Relaxed structures: I41/amd CaCrO4(101) on F-43m InP(100)

3 cells of CaCrO4(101) on 6 of InP(100), with [1-1-1] along [001]; the film is strained by +4.0% and −3.3% in the plane and −0.4% along its normal. The learned potential PET-MAD placed the film on the substrate, for up to three pairs of terminations. DFT then relaxed up to 6 Å on each side of the interface, with the rest of the substrate held and the rest of the film rigid, and the same atoms of each slab alone.

The strained slab of I41/amd CaCrO4(101) alone (24 Ca, 24 Cr and 96 O atoms), relaxed in r2SCAN+rVV10:
144
Lattice="4.162 4.162 0 -12.4861 12.4861 0 0 0 30.24" pbc="T T F"
O 2.26 5.785 6.614
O -0.328 6.313 6.613
O -4.677 7.173 6.614
O -7.265 7.7 6.612
O -7.452 12.722 6.614
O -10.04 13.249 6.613
Ca 0.176 0.71 6.671
Ca -2.598 6.26 6.671
Ca -5.373 11.809 6.671
O 0.589 3.038 7.132
O -2.185 8.587 7.132
O -9.122 9.974 7.132
O -2.761 4.102 7.315
O -5.535 9.651 7.315
O -8.31 15.2 7.315
Cr 1.083 6.628 7.365
Cr -5.854 8.016 7.365
Cr -8.628 13.565 7.365
Cr 0.599 2.796 8.724
Cr -2.176 8.345 8.724
Cr -9.112 9.733 8.724
O 0.351 1.162 8.885
O -2.424 6.712 8.885
O -5.198 12.261 8.885
O 1.017 6.264 8.963
O -5.92 7.651 8.963
O -8.694 13.2 8.963
O 2.011 3.291 9.392
O -0.764 8.841 9.392
O -7.7 10.228 9.392
O -0.552 3.681 9.491
O -3.327 9.23 9.491
O -10.264 10.618 9.491
Ca -2.674 4.514 9.852
Ca -5.449 10.063 9.852
Ca -8.223 15.613 9.852
Ca 0.978 4.889 10.976
Ca -5.959 6.276 10.976
Ca -8.733 11.826 10.976
O 3.283 4.736 11.419
O -1.181 5.755 11.381
O -3.654 6.123 11.419
O -3.956 11.304 11.381
O -6.429 11.672 11.419
O -10.892 12.692 11.381
O -2.794 3.109 11.725
O -5.568 8.659 11.725
O -8.343 14.208 11.725
O 0.78 2.707 12.093
O -1.995 8.256 12.093
O -8.932 9.643 12.093
Cr 0.473 1.08 12.195
Cr -2.302 6.629 12.195
Cr -5.076 12.179 12.195
Cr 1.295 6.936 13.341
Cr -5.641 8.323 13.341
Cr -8.416 13.873 13.341
O 0.989 5.308 13.441
O -5.948 6.696 13.441
O -8.722 12.245 13.441
O 0.396 0.747 13.811
O -2.379 6.296 13.811
O -5.154 11.845 13.811
O -1.515 3.282 14.117
O -4.29 8.831 14.117
O -7.064 14.381 14.117
O 0.175 7.809 14.156
O -6.762 9.196 14.156
O -9.537 14.745 14.156
Ca 0.773 3.16 14.539
Ca -2.001 8.71 14.539
Ca -8.938 10.097 14.539
Ca -2.572 4.861 15.708
Ca -5.347 10.41 15.708
Ca -8.122 15.96 15.708
O 2.189 4.372 16.09
O -0.284 4.74 16.127
O -4.748 5.759 16.09
O -3.059 10.289 16.127
O -7.522 11.309 16.09
O -9.995 11.677 16.127
O 0.576 1.727 16.434
O -2.198 7.276 16.434
O -4.973 12.825 16.434
O 1.375 6.873 16.801
O -5.562 8.261 16.801
O -8.336 13.81 16.801
Cr 1.068 5.247 16.903
Cr -5.869 6.634 16.903
Cr -8.643 12.183 16.903
Cr 0.503 1.391 18.049
Cr -2.272 6.94 18.049
Cr -5.046 12.49 18.049
O -2.578 5.313 18.149
O -5.353 10.862 18.149
O -8.127 16.412 18.149
O 0.991 4.913 18.52
O -5.946 6.3 18.52
O -8.721 11.85 18.52
O 1.855 1.899 18.826
O -0.92 7.448 18.826
O -7.856 8.836 18.826
O -0.618 2.264 18.864
O -3.392 7.813 18.864
O -6.167 13.363 18.864
Ca -2.777 3.133 19.269
Ca -5.551 8.683 19.269
Ca -8.326 14.232 19.269
Ca 0.872 3.51 20.399
Ca -1.903 9.06 20.399
Ca -8.84 10.447 20.399
O -1.249 4.337 20.771
O -4.024 9.887 20.771
O -10.961 11.274 20.771
O 3.125 3.358 20.853
O -3.811 4.746 20.853
O -6.586 10.295 20.853
O 1.335 5.935 21.291
O -5.602 7.322 21.291
O -8.376 12.872 21.291
O 0.631 1.314 21.362
O -2.143 6.864 21.362
O -4.918 12.413 21.362
Cr -2.401 5.231 21.528
Cr -5.176 10.78 21.528
Cr -12.112 12.168 21.528
O 0.969 3.934 22.941
Cr 1.279 5.57 22.89
Cr -5.658 6.957 22.89
O -1.806 9.484 22.941
O -8.743 10.871 22.941
Cr -8.433 12.507 22.89
O -2.405 4.991 23.121
O -5.18 10.541 23.121
O -7.954 16.09 23.121
O -1.472 1.727 23.639
Ca 0.798 1.778 23.568
O 0.098 6.401 23.645
O -4.247 7.276 23.639
Ca -1.976 7.327 23.568
O -6.839 7.789 23.645
O -7.021 12.826 23.639
Ca -4.751 12.877 23.568
O -9.614 13.338 23.645

The interface (24 Ca, 24 Cr, 48 In, 96 O and 48 P atoms), relaxed in r2SCAN+rVV10:
240
Lattice="4.162 4.162 0 -12.4861 12.4861 0 0 0 57.6" pbc="T T F"
P 0.004 6.188 6.802
P -4.158 10.35 6.802
P -8.32 14.512 6.802
In -1.606 6.25 8.624
In 1.602 6.253 8.634
In -5.768 10.412 8.624
In -2.56 10.415 8.634
In -9.93 14.574 8.624
In -6.722 14.577 8.634
P -2.086 4.17 10.035
P 2.081 4.167 10.032
P -6.248 8.332 10.035
P -2.081 8.329 10.032
P -10.41 12.494 10.035
P -6.243 12.491 10.032
In -0.003 0.025 11.531
In -0.002 4.137 11.527
In -4.165 4.187 11.531
In -8.328 8.349 11.531
In -4.164 8.3 11.527
In -8.326 12.461 11.527
P 0 2.081 12.995
P -4.162 6.243 12.995
P 0 6.243 12.995
P -8.324 10.405 12.995
P -4.162 10.405 12.995
P -8.324 14.567 12.995
In -2.081 2.081 14.467
In 2.081 2.081 14.467
In -6.243 6.243 14.467
In -2.081 6.243 14.467
In -10.405 10.405 14.467
In -6.243 10.405 14.467
P -2.081 4.162 15.938
P 2.081 4.162 15.938
P -6.243 8.324 15.938
P -2.081 8.324 15.938
P -10.405 12.486 15.938
P -6.243 12.486 15.938
In 0 0 17.41
In -4.162 4.162 17.41
In 0 4.162 17.41
In -8.324 8.324 17.41
In -4.162 8.324 17.41
In -8.324 12.486 17.41
P 0 2.081 18.881
P -4.162 6.243 18.881
P 0 6.243 18.881
P -8.324 10.405 18.881
P -4.162 10.405 18.881
P -8.324 14.567 18.881
In -2.081 2.081 20.353
In 2.081 2.081 20.353
In -6.243 6.243 20.353
In -2.081 6.243 20.353
In -10.405 10.405 20.353
In -6.243 10.405 20.353
P -2.081 4.162 21.824
P 2.081 4.162 21.824
P -6.243 8.324 21.824
P -2.081 8.324 21.824
P -10.405 12.486 21.824
P -6.243 12.486 21.824
In 0 0 23.296
In -4.162 4.162 23.296
In 0 4.162 23.296
In -8.324 8.324 23.296
In -4.162 8.324 23.296
In -8.324 12.486 23.296
P 0 2.081 24.767
P -4.162 6.243 24.767
P 0 6.243 24.767
P -8.324 10.405 24.767
P -4.162 10.405 24.767
P -8.324 14.567 24.767
In -6.241 10.326 26.155
In -6.242 14.543 26.2
In -6.232 6.248 26.28
In 1.99 6.22 26.254
In -2.048 6.3 26.299
In -10.354 14.58 26.288
P -10.321 12.433 27.635
P -6.159 12.391 27.571
P -2.265 4.166 27.689
P -6.178 8.383 27.735
P -1.958 8.401 27.838
P 1.971 4.181 27.928
In -0.239 3.161 28.852
In -8.188 12.091 28.964
In -8.32 8.458 29.083
In -4.087 8.51 29.241
In -4.107 4.881 29.429
P 3.137 4.916 29.659
In -11.432 11.662 29.855
O -3.788 10.638 30.015
O -8.48 13.911 30.159
P -9.147 10.354 30.541
O -0.858 4.198 30.593
P -4.145 6.825 31.02
O -3.525 3.577 31.157
O -10.817 13.196 31.558
Cr -9.195 13.643 31.718
Cr -1.988 3.888 31.758
Cr -3.841 10.737 31.755
O -5.41 10.566 32.082
O -7.437 8.015 32.321
O -2.909 9.579 32.467
O -8.944 15.09 32.48
O -8.255 12.575 32.559
O -1.402 2.654 32.677
O -1.936 5.197 32.736
Ca -0.402 0.639 32.996
Ca -1.904 7.503 32.951
Ca -7.495 10.318 33.014
Ca -5.816 6.989 34.022
Ca -7.227 13.946 34.195
Ca -0.304 4.212 34.265
O 0.721 2.133 34.438
O -4.882 4.882 34.405
O -0.238 6.52 34.443
O -5.907 9.254 34.517
O -6.319 11.82 34.496
O -11.348 12.073 34.456
O 2.141 4.625 34.746
O -3.388 7.402 34.738
O -9.016 10.169 34.748
O -3.792 10.915 35.097
O -2.382 4.017 35.2
Cr 0.157 7.911 35.235
Cr -5.416 10.655 35.233
Cr -10.913 13.456 35.246
O -9.288 13.717 35.181
Cr 1.849 4.596 36.376
Cr -3.705 7.369 36.364
Cr -9.268 10.142 36.389
O 0.224 4.352 36.521
O -5.326 7.116 36.464
O -6.727 14.07 36.534
O -0.187 7.853 36.829
O -5.737 10.628 36.829
O -11.286 13.403 36.829
O 2.348 5.943 37.135
O -3.202 8.717 37.135
O -8.751 11.492 37.135
O 2.713 3.47 37.173
O -2.837 6.245 37.173
O -8.386 9.02 37.173
Ca -1.936 4.069 37.557
Ca -3.323 11.006 37.557
Ca -8.873 13.78 37.557
Ca -0.235 0.723 38.725
Ca -1.622 7.66 38.725
Ca -7.172 10.435 38.725
O -0.356 3.012 39.145
O -0.724 5.485 39.108
O -6.273 8.259 39.108
O -1.743 9.948 39.145
O -7.293 12.723 39.145
O -7.661 15.196 39.108
O -3.369 3.872 39.452
O -4.757 10.809 39.452
O -10.306 13.584 39.452
O 1.777 4.671 39.819
O -3.772 7.446 39.819
O -9.322 10.22 39.819
Cr 0.15 4.364 39.921
Cr -5.399 7.139 39.921
Cr -6.786 14.075 39.921
Cr -3.705 3.799 41.067
Cr -5.092 10.736 41.067
Cr -10.642 13.51 41.067
O 0.217 0.718 41.167
O -1.171 7.655 41.167
O -6.72 10.429 41.167
O -0.183 4.287 41.538
O -5.732 7.061 41.538
O -7.12 13.998 41.538
O 2.352 2.376 41.844
O -3.197 5.151 41.844
O -4.584 12.087 41.844
O 1.33 6.84 41.882
O -4.22 9.615 41.882
O -9.769 12.39 41.882
Ca 2.231 4.664 42.265
Ca -3.319 7.439 42.265
Ca -8.868 10.214 42.265
Ca -1.618 4.093 43.434
Ca -3.005 11.03 43.434
Ca -8.555 13.805 43.434
O -0.72 1.918 43.816
O -2.107 8.854 43.816
O -7.656 11.629 43.816
O -1.739 6.382 43.853
O -7.288 9.156 43.853
O -8.676 16.093 43.853
O 0.797 4.467 44.16
O -4.752 7.242 44.16
O -6.14 14.179 44.16
O -3.786 3.818 44.5
O -5.174 10.755 44.5
O -10.723 13.529 44.5
Cr 0.144 0.794 44.631
Cr -1.244 7.73 44.631
Cr -6.793 10.505 44.631
Cr 0.446 4.434 45.746
Cr -5.103 7.208 45.746
Cr -6.49 14.145 45.746
O -1.175 4.181 45.825
O -6.725 6.955 45.825
O -8.112 13.892 45.825
O -0.168 0.765 46.247
O -1.556 7.701 46.247
O -7.105 10.476 46.247
O 1.307 3.27 46.514
O 0.895 5.834 46.456
O -4.243 6.045 46.514
O -4.654 8.609 46.456
O -10.204 11.383 46.456
O -5.63 12.982 46.514
Ca -3.206 3.967 46.894
Ca -4.593 10.904 46.894
Ca -10.142 13.678 46.894
Ca 2.371 4.787 48.084
Ca -3.179 7.562 48.084
Ca -8.728 10.337 48.084
O -1.765 2.886 48.534
O -2.216 5.493 48.49
O -7.766 8.268 48.49
O -3.152 9.822 48.534
O -8.702 12.597 48.534
O -9.153 15.204 48.49
O 0.314 4.568 49.028
O -5.236 7.343 49.028
O -6.623 14.28 49.028
Cr -1.281 4.32 49.265
Cr -6.831 7.094 49.265
Cr -8.218 14.031 49.265
O -1.588 4.299 50.806
O -2.975 11.236 50.806
O -8.525 14.01 50.806

The strained slab of I41/amd CaCrO4(101) alone (24 Ca, 24 Cr and 96 O atoms), relaxed in r2SCAN+rVV10:
144
Lattice="4.162 4.162 0 -12.4861 12.4861 0 0 0 34.56" pbc="T T F"
O -1.879 3.87 6.973
O -3.267 10.807 6.973
O -8.819 13.579 6.973
Cr -2.218 3.84 8.504
Cr -3.606 10.777 8.504
Cr -9.155 13.552 8.504
O 0.339 7.764 8.716
O -5.21 10.539 8.716
O -10.759 13.317 8.719
O -8.661 14.982 9.25
O -1.296 2.661 9.294
O -1.728 5.27 9.252
O -7.278 8.044 9.252
O -2.682 9.598 9.294
O -8.233 12.373 9.294
Ca -0.317 0.596 9.669
Ca -1.704 7.532 9.669
Ca -7.253 10.307 9.669
Ca -0.318 4.191 10.878
Ca -5.867 6.965 10.878
Ca -7.254 13.902 10.878
O 0.719 2.113 11.261
O -4.83 4.888 11.26
O -0.237 6.487 11.316
O -5.787 9.261 11.316
O -6.217 11.825 11.26
O -11.336 12.036 11.316
O 2.21 4.618 11.531
O -3.339 7.393 11.531
O -8.889 10.168 11.531
O -2.342 3.989 11.964
Cr 0.198 7.89 12.03
Cr -5.351 10.665 12.03
O -3.729 10.926 11.964
Cr -10.9 13.44 12.03
O -9.279 13.701 11.964
Cr 1.885 4.592 13.142
Cr -3.664 7.367 13.142
Cr -9.214 10.141 13.142
O 0.266 4.345 13.27
O -5.284 7.119 13.27
O -6.671 14.056 13.27
O -0.155 7.851 13.615
O -5.704 10.626 13.615
O -11.253 13.4 13.615
O 2.381 5.94 13.921
O -3.169 8.715 13.921
O -8.718 11.49 13.921
O 2.746 3.468 13.96
O -2.804 6.243 13.96
O -8.353 9.017 13.96
Ca -1.903 4.067 14.343
Ca -3.29 11.003 14.343
Ca -8.84 13.778 14.343
Ca -0.202 0.721 15.512
Ca -1.59 7.658 15.512
Ca -7.139 10.432 15.512
O -0.323 3.009 15.931
O -0.691 5.482 15.894
O -6.241 8.257 15.894
O -1.711 9.946 15.931
O -7.26 12.721 15.931
O -7.628 15.194 15.894
O -3.337 3.87 16.238
O -4.724 10.806 16.238
O -10.273 13.581 16.238
O 1.81 4.668 16.605
O -3.739 7.443 16.605
O -9.289 10.218 16.605
Cr 0.183 4.362 16.707
Cr -5.366 7.136 16.707
Cr -6.753 14.073 16.707
Cr -3.672 3.796 17.854
Cr -5.06 10.733 17.854
Cr -10.609 13.508 17.854
O 0.25 0.716 17.953
O -1.138 7.652 17.953
O -6.687 10.427 17.953
O -0.15 4.284 18.324
O -5.699 7.059 18.324
O -7.087 13.996 18.324
O -3.164 5.148 18.63
O -4.552 12.085 18.63
O -10.101 14.86 18.63
O 1.363 6.838 18.668
O -4.187 9.613 18.668
O -9.736 12.387 18.668
Ca 2.264 4.662 19.052
Ca -3.286 7.437 19.052
Ca -8.835 10.211 19.052
Ca -1.585 4.091 20.22
Ca -2.972 11.027 20.22
Ca -8.522 13.802 20.22
O -0.687 1.915 20.602
O -1.706 6.379 20.639
O -2.074 8.852 20.602
O -7.255 9.154 20.639
O -7.623 11.627 20.602
O -8.643 16.091 20.639
O 0.83 4.465 20.946
O -4.72 7.24 20.946
O -6.107 14.176 20.946
O -3.753 3.815 21.286
O -5.141 10.752 21.286
O -10.69 13.527 21.286
Cr 0.177 0.791 21.417
Cr -1.211 7.728 21.417
Cr -6.76 10.502 21.417
Cr 0.479 4.431 22.533
Cr -5.07 7.206 22.533
Cr -6.458 14.143 22.533
O -1.143 4.178 22.611
O -6.692 6.953 22.611
O -8.079 13.89 22.611
O -0.136 0.762 23.033
O -1.523 7.699 23.033
O -7.072 10.474 23.033
O 0.928 5.832 23.242
O -4.621 8.606 23.242
O -10.171 11.381 23.242
O 1.339 3.268 23.3
O -4.21 6.043 23.3
O -5.597 12.979 23.3
Ca -3.173 3.965 23.68
Ca -4.56 10.901 23.68
Ca -10.11 13.676 23.68
Ca 2.403 4.785 24.871
Ca -3.146 7.56 24.871
Ca -8.695 10.334 24.871
O -1.732 2.883 25.32
O -2.184 5.491 25.276
O -7.733 8.265 25.276
O -3.119 9.82 25.32
O -8.669 12.595 25.32
O -9.12 15.202 25.276
O 0.346 4.566 25.815
O -5.203 7.341 25.815
O -6.59 14.277 25.815
Cr -1.249 4.317 26.052
Cr -6.798 7.092 26.052
Cr -8.185 14.029 26.052
O -1.555 4.296 27.592
O -2.942 11.233 27.592
O -8.492 14.008 27.592

The interface (24 Ca, 24 Cr, 48 In, 96 O and 48 P atoms), relaxed in r2SCAN+rVV10:
240
Lattice="4.162 4.162 0 -12.4861 12.4861 0 0 0 57.6" pbc="T T F"
In -0.001 0.005 6.771
In -4.163 4.167 6.771
In -8.325 8.329 6.771
P 0.001 2.387 6.978
P 0.001 5.946 6.976
P -4.161 6.549 6.978
P -4.161 10.108 6.976
P -8.323 10.711 6.978
P -8.323 14.27 6.976
In 2.082 2.08 8.531
In -2.08 6.242 8.531
In 2.078 6.243 8.532
In -6.242 10.404 8.531
In -2.084 10.405 8.532
In -6.246 14.567 8.532
P -2.088 4.161 10.019
P 2.088 4.16 10.02
P -6.25 8.323 10.019
P -2.074 8.322 10.02
P -10.412 12.485 10.019
P -6.236 12.485 10.02
In 0 0 11.483
In -4.162 4.162 11.483
In 0 4.162 11.483
In -8.324 8.324 11.483
In -4.162 8.324 11.483
In -8.324 12.486 11.483
P 0 2.081 12.954
P -4.162 6.243 12.954
P 0 6.243 12.954
P -8.324 10.405 12.954
P -4.162 10.405 12.954
P -8.324 14.567 12.954
In -2.081 2.081 14.426
In 2.081 2.081 14.426
In -6.243 6.243 14.426
In -2.081 6.243 14.426
In -10.405 10.405 14.426
In -6.243 10.405 14.426
P -2.081 4.162 15.897
P 2.081 4.162 15.897
P -6.243 8.324 15.897
P -2.081 8.324 15.897
P -10.405 12.486 15.897
P -6.243 12.486 15.897
In 0 0 17.369
In -4.162 4.162 17.369
In 0 4.162 17.369
In -8.324 8.324 17.369
In -4.162 8.324 17.369
In -8.324 12.486 17.369
P 0 2.081 18.84
P -4.162 6.243 18.84
P 0 6.243 18.84
P -8.324 10.405 18.84
P -4.162 10.405 18.84
P -8.324 14.567 18.84
In -2.081 2.081 20.312
In 2.081 2.081 20.312
In -6.243 6.243 20.312
In -2.081 6.243 20.312
In -10.405 10.405 20.312
In -6.243 10.405 20.312
P -2.081 4.162 21.783
P 2.081 4.162 21.783
P -6.243 8.324 21.783
P -2.081 8.324 21.783
P -10.405 12.486 21.783
P -6.243 12.486 21.783
In 0 0 23.255
In -4.162 4.162 23.255
In 0 4.162 23.255
In -8.324 8.324 23.255
In -4.162 8.324 23.255
In -8.324 12.486 23.255
P 0.02 6.228 24.696
P -4.16 6.255 24.687
P -8.341 10.418 24.702
P -4.171 10.391 24.689
P -0.008 2.075 24.762
P -8.305 14.573 24.762
In -2.065 6.241 26.166
In -6.261 10.395 26.18
In -2.084 10.395 26.172
In 2.04 6.198 26.274
In -10.357 10.447 26.285
In -10.398 14.568 26.281
P -2.481 4.205 27.676
P -6.552 8.306 27.683
P -1.774 8.313 27.681
P -5.841 12.435 27.689
P 2.245 4.146 27.876
P -10.557 12.509 27.879
In -4.163 8.313 28.11
In -0.154 3.997 28.333
In -8.162 12.659 28.366
O -7.428 13.933 30.142
O -0.865 2.833 30.152
O -4.161 8.574 30.272
Cr -1.278 2.495 31.688
Cr -7.102 13.586 31.696
O 2.465 5.094 31.83
Cr -4.199 8.061 31.807
O -4.443 6.458 31.868
O -7.238 11.977 31.892
O -9.778 9.972 32.226
O -2.476 3.51 32.28
O -2.77 8.483 32.543
O 0.039 2.838 32.638
O -5.381 8.916 32.611
O -8.196 14.415 32.646
Ca -0.457 8.544 32.924
Ca -7.497 9.912 32.946
Ca 2.292 3.025 32.967
Ca -1.055 4.433 34.147
Ca -10.788 11.367 34.142
Ca -3.834 9.984 34.189
O 3.795 4.098 34.443
O -3.141 5.418 34.446
O 1.233 4.505 34.503
O -5.691 5.877 34.495
O -5.944 10.963 34.453
O -8.497 11.396 34.496
O -0.625 6.923 34.716
O -7.602 8.292 34.726
O -10.351 13.864 34.735
O -6.805 13.467 35.147
O -1.302 2.414 35.189
Cr 2.629 4.947 35.247
Cr -4.292 6.304 35.24
O -4.024 7.926 35.176
Cr -7.09 11.847 35.236
Cr -0.666 6.618 36.35
Cr -7.608 7.998 36.361
Cr -10.381 13.547 36.357
O -0.913 4.995 36.477
O -3.69 10.536 36.496
O -10.631 11.922 36.474
O 2.59 4.573 36.825
O -4.347 5.96 36.825
O -7.122 11.509 36.825
O 0.679 7.108 37.131
O -6.258 8.495 37.131
O -9.032 14.045 37.131
O 0.981 1.923 37.169
O -1.793 7.473 37.169
O -8.73 8.86 37.169
Ca -1.195 2.824 37.553
Ca -3.969 8.374 37.553
Ca -6.744 13.923 37.553
Ca 2.396 3.138 38.721
Ca -0.378 8.687 38.721
Ca -7.315 10.074 38.721
O 0.221 4.036 39.103
O -2.252 4.404 39.141
O -2.554 9.585 39.103
O -5.027 9.954 39.141
O -9.491 10.973 39.103
O -7.801 15.503 39.141
O 2.77 5.553 39.447
O -4.166 6.94 39.447
O -6.941 12.489 39.447
O -0.593 6.537 39.815
O -7.53 7.925 39.815
O -10.304 13.474 39.815
Cr -0.9 4.91 39.917
Cr -3.675 10.46 39.917
Cr -10.611 11.847 39.917
Cr 2.697 5.217 41.063
Cr -4.24 6.604 41.063
Cr -7.014 12.154 41.063
O 2.391 3.59 41.163
O -4.546 4.977 41.163
O -7.321 10.526 41.163
O -0.977 4.577 41.533
O -3.752 10.127 41.533
O -10.688 11.514 41.533
O -0.113 1.563 41.839
O -2.888 7.112 41.839
O -5.662 12.662 41.839
O 1.576 6.09 41.878
O -5.36 7.477 41.878
O -8.135 13.027 41.878
Ca -0.599 6.991 42.261
Ca -7.536 8.378 42.261
Ca -10.311 13.928 42.261
Ca -1.171 3.142 43.43
Ca -3.945 8.691 43.43
Ca -6.72 14.241 43.43
O 1.118 3.021 43.849
O -3.346 4.04 43.812
O -1.657 8.57 43.849
O -6.121 9.59 43.812
O -8.594 9.958 43.849
O -8.895 15.139 43.812
O -0.796 5.557 44.156
O -3.571 11.106 44.156
O -10.508 12.494 44.156
O 2.716 5.136 44.496
O -4.221 6.523 44.496
O -6.995 12.073 44.496
Cr 2.467 3.517 44.627
Cr -4.47 4.904 44.627
Cr -7.245 10.453 44.627
Cr -0.83 5.206 45.742
Cr -3.605 10.756 45.742
Cr -10.541 12.143 45.742
O -1.083 3.585 45.821
O -3.858 9.134 45.821
O -6.632 14.684 45.821
O 2.438 3.204 46.243
O -4.499 4.592 46.243
O -7.274 10.141 46.243
O 0.57 5.655 46.452
O -1.993 6.067 46.51
O -6.366 7.043 46.452
O -4.768 11.616 46.51
O -9.141 12.592 46.452
O -11.705 13.003 46.51
Ca -1.297 1.554 46.89
Ca -4.071 7.104 46.89
Ca -6.846 12.653 46.89
Ca -0.476 7.13 48.08
Ca -7.413 8.518 48.08
Ca -10.188 14.067 48.08
O 0.229 2.543 48.486
O -2.378 2.995 48.53
O -2.545 8.093 48.486
O -5.153 8.544 48.53
O -5.32 13.642 48.486
O -7.927 14.094 48.53
O -0.695 5.074 49.024
O -3.47 10.623 49.024
O -10.407 12.01 49.024
Cr -0.944 3.479 49.261
Cr -3.719 9.028 49.261
Cr -6.493 14.577 49.261
O -0.965 3.172 50.802
O -3.739 8.721 50.802
O -6.514 14.271 50.802
